Relaxed crystal structures

GeS2 (P63mc), relaxed in HSE06+D3:
{"group": "P6_3mc", "cell": {"a": 3.375, "c": 11.403}, "sites": [["Ge", "2b", "1/3", "2/3", 0], ["S", "2a", 0, 0, 0.1199], ["S", "2b", "1/3", "2/3", 0.3802]]}

PbSe2 (P63mc), relaxed in HSE06+D3:
{"group": "P6_3mc", "cell": {"a": 3.951, "c": 11.033}, "sites": [["Pb", "2b", "1/3", "2/3", 0], ["Se", "2a", 0, 0, 0.1525], ["Se", "2b", "1/3", "2/3", 0.3516]]}

SnSe2 (P63mc), relaxed in HSE06+D3:
{"group": "P6_3mc", "cell": {"a": 3.782, "c": 11.934}, "sites": [["Sn", "2b", "1/3", "2/3", 0], ["Se", "2a", 0, 0, 0.1312], ["Se", "2b", "1/3", "2/3", 0.3692]]}

PbS2 (P63mc), relaxed in HSE06+D3:
{"group": "P6_3mc", "cell": {"a": 3.769, "c": 11.153}, "sites": [["Pb", "2b", "1/3", "2/3", 0], ["S", "2a", 0, 0, 0.1354], ["S", "2b", "1/3", "2/3", 0.3654]]}

PbS2 (P63mc), relaxed in optB88-vdW:
{"group": "P6_3mc", "cell": {"a": 3.917, "c": 10.967}, "sites": [["Pb", "2b", "1/3", "2/3", 0], ["S", "2a", 0, 0, 0.1444], ["S", "2b", "1/3", "2/3", 0.3583]]}

SiS2 (P63mc), relaxed in HSE06+D3:
{"group": "P6_3mc", "cell": {"a": 3.241, "c": 11.345}, "sites": [["Si", "2b", "1/3", "2/3", 0], ["S", "2a", 0, 0, 0.1149], ["S", "2b", "1/3", "2/3", 0.3851]]}
